Relaxed structures: P4/nmm Ta2Se(001) on P63mc GaN(11-20)

5 cells of Ta2Se(001) on 2 of GaN(11-20), with [2-10] along [1-101]; the film is strained by +3.6% and −2.6% in the plane and +0.1% along its normal. The learned potential PET-MAD placed the film on the substrate, for up to three pairs of terminations. DFT then relaxed up to 6 Å on each side of the interface, with the rest of the substrate held and the rest of the film rigid, and the same atoms of each slab alone.

The interface (48 Ga, 48 N, 20 Se and 40 Ta atoms), relaxed in r2SCAN+rVV10:
156
Lattice="5.1828 5.512 0 -5.1828 5.512 0 0 0 50.4" pbc="T T F"
N 0.658 4.575 6.509
N -1.933 6.446 6.509
N 3.25 6.446 6.509
N 0.658 10.087 6.509
Ga -0.126 0.725 6.737
Ga -2.718 4.783 6.735
Ga 2.465 4.783 6.735
Ga -0.126 6.237 6.737
N 0.642 1.835 8.096
N -1.95 3.675 8.095
Ga -0.001 3.653 8.057
N 3.233 3.675 8.095
N 0.642 7.347 8.096
Ga -2.591 7.369 8.057
Ga 2.592 7.369 8.057
Ga -0.002 9.165 8.057
Ga -0.005 0.911 9.713
Ga -2.597 4.6 9.713
N 0.632 4.583 9.685
Ga 2.586 4.6 9.713
N -1.96 6.439 9.685
Ga -0.005 6.424 9.713
N 3.223 6.439 9.685
N 0.632 10.095 9.685
N 0.639 1.837 11.28
N -1.953 3.675 11.28
Ga 0 3.675 11.28
N 3.23 3.675 11.28
Ga -2.592 7.349 11.28
N 0.639 7.349 11.28
Ga 2.591 7.349 11.28
Ga 0 9.187 11.28
Ga 0 0.919 12.871
Ga -2.592 4.593 12.871
N 0.639 4.593 12.871
Ga 2.591 4.593 12.871
N -1.953 6.431 12.871
Ga 0 6.431 12.871
N 3.23 6.431 12.871
N 0.639 10.105 12.871
N 0.639 1.837 14.462
N -1.953 3.675 14.462
Ga 0 3.675 14.462
N 3.23 3.675 14.462
Ga -2.592 7.349 14.462
N 0.639 7.349 14.462
Ga 2.591 7.349 14.462
Ga 0 9.187 14.462
Ga 0 0.919 16.053
Ga -2.592 4.593 16.053
N 0.639 4.593 16.053
Ga 2.591 4.593 16.053
N -1.953 6.431 16.053
Ga 0 6.431 16.053
N 3.23 6.431 16.053
N 0.639 10.105 16.053
N 0.639 1.837 17.645
N -1.953 3.675 17.645
Ga 0 3.675 17.645
N 3.23 3.675 17.645
Ga -2.592 7.349 17.645
N 0.639 7.349 17.645
Ga 2.591 7.349 17.645
Ga 0 9.187 17.645
Ga -0.001 0.919 19.232
Ga -2.591 4.593 19.231
N 0.641 4.597 19.229
Ga 2.592 4.596 19.231
N -1.95 6.428 19.229
Ga 0.002 6.432 19.232
N 3.231 6.431 19.235
N 0.641 10.109 19.23
N 0.636 1.83 20.818
N -1.954 3.682 20.816
Ga -0.003 3.668 20.8
N 3.228 3.684 20.817
N 0.638 7.346 20.817
Ga -2.594 7.357 20.799
Ga 2.589 7.357 20.813
Ga -0.003 9.182 20.802
Ga 0.001 0.905 22.445
Ga -2.588 4.609 22.439
N 0.651 4.599 22.408
Ga 2.597 4.613 22.442
N -1.941 6.427 22.408
Ga 0.007 6.416 22.44
N 3.24 6.431 22.428
N 0.65 10.112 22.415
Ga -0.114 3.517 23.792
Ga -2.695 7.522 23.787
Ga 2.49 7.505 23.846
Ga -0.101 9.007 23.792
N 0.667 1.846 23.971
N -1.933 3.688 23.971
N 3.265 3.682 23.97
N 0.663 7.327 23.979
Se 1.826 4.057 26.806
Se -1.288 5.174 26.805
Se -4.399 6.258 26.836
Se 2.871 7.357 26.799
Se -0.247 8.474 26.852
Ta -0.249 2.958 28.039
Ta -3.343 4.067 28.045
Ta 0.784 6.26 28.04
Ta -2.329 7.375 28.043
Ta 3.891 5.157 28.05
Ta 1.824 4.064 29.654
Ta -1.284 5.164 29.653
Ta -4.397 6.265 29.662
Ta 2.861 7.366 29.656
Ta -0.242 8.469 29.666
Ta -0.247 2.958 31.192
Ta -3.357 4.061 31.192
Ta 3.899 5.163 31.192
Ta 0.789 6.266 31.192
Ta -2.32 7.368 31.192
Ta 1.827 4.06 32.815
Ta -1.283 5.163 32.815
Ta -4.393 6.265 32.815
Ta 2.863 7.368 32.815
Ta -0.246 8.47 32.815
Se -0.245 2.957 34.027
Se -3.354 4.059 34.027
Se 3.901 5.161 34.027
Se 0.792 6.264 34.027
Se -2.318 7.366 34.027
Se 1.826 4.06 36.823
Se -1.283 5.162 36.823
Se -4.393 6.265 36.823
Se 2.863 7.367 36.823
Se -0.247 8.47 36.823
Ta -0.247 2.959 38.036
Ta -3.357 4.061 38.036
Ta 3.899 5.164 38.036
Ta 0.79 6.266 38.036
Ta -2.32 7.369 38.036
Ta 1.826 4.062 39.658
Ta -1.284 5.164 39.658
Ta -4.393 6.266 39.658
Ta 2.862 7.369 39.658
Ta -0.247 8.471 39.658
Ta -0.246 2.959 41.179
Ta -3.356 4.062 41.179
Ta 3.9 5.164 41.179
Ta 0.79 6.267 41.179
Ta -2.32 7.369 41.179
Ta 1.824 4.057 42.778
Ta -1.286 5.16 42.778
Ta -4.396 6.262 42.778
Ta 2.86 7.364 42.778
Ta -0.249 8.467 42.778
Se -0.249 2.96 43.983
Se -3.358 4.062 43.983
Se 3.898 5.165 43.983
Se 0.788 6.267 43.983
Se -2.322 7.37 43.983

The strained slab of P4/nmm Ta2Se(001) alone (20 Se and 40 Ta atoms), relaxed in r2SCAN+rVV10:
60
Lattice="5.1828 5.512 0 -5.1828 5.512 0 0 0 30.24" pbc="T T F"
Se 1.83 4.073 6.511
Se -1.28 5.175 6.511
Se -4.389 6.278 6.511
Se 2.867 7.38 6.511
Se -0.243 8.482 6.511
Ta -0.243 2.97 7.74
Ta -3.353 4.073 7.74
Ta 3.903 5.175 7.74
Ta 0.793 6.278 7.74
Ta -2.316 7.38 7.74
Ta 1.83 4.073 9.355
Ta -1.28 5.175 9.355
Ta -4.389 6.277 9.355
Ta 2.867 7.38 9.355
Ta -0.243 8.482 9.355
Ta -0.243 2.97 10.888
Ta -3.353 4.072 10.888
Ta 3.903 5.175 10.888
Ta 0.794 6.277 10.888
Ta -2.316 7.379 10.888
Ta 1.831 4.072 12.51
Ta -1.279 5.174 12.51
Ta -4.388 6.277 12.51
Ta 2.868 7.379 12.51
Ta -0.242 8.481 12.51
Se -0.24 2.968 13.722
Se -3.35 4.071 13.722
Se 3.906 5.173 13.722
Se 0.796 6.275 13.722
Se -2.313 7.378 13.722
Se 1.831 4.071 16.519
Se -1.279 5.174 16.519
Se -4.389 6.276 16.519
Se 2.867 7.379 16.519
Se -0.242 8.481 16.519
Ta -0.242 2.97 17.731
Ta -3.352 4.073 17.731
Ta 3.904 5.175 17.731
Ta 0.794 6.277 17.731
Ta -2.316 7.38 17.731
Ta 1.83 4.073 19.353
Ta -1.279 5.176 19.353
Ta -4.389 6.278 19.353
Ta 2.867 7.38 19.353
Ta -0.243 8.483 19.353
Ta -0.242 2.971 20.875
Ta -3.352 4.073 20.875
Ta 3.904 5.176 20.875
Ta 0.795 6.278 20.875
Ta -2.315 7.38 20.875
Ta 1.828 4.069 22.473
Ta -1.281 5.171 22.473
Ta -4.391 6.273 22.473
Ta 2.865 7.376 22.473
Ta -0.245 8.478 22.473
Se -0.244 2.971 23.679
Se -3.354 4.074 23.679
Se 3.902 5.176 23.679
Se 0.793 6.279 23.679
Se -2.317 7.381 23.679
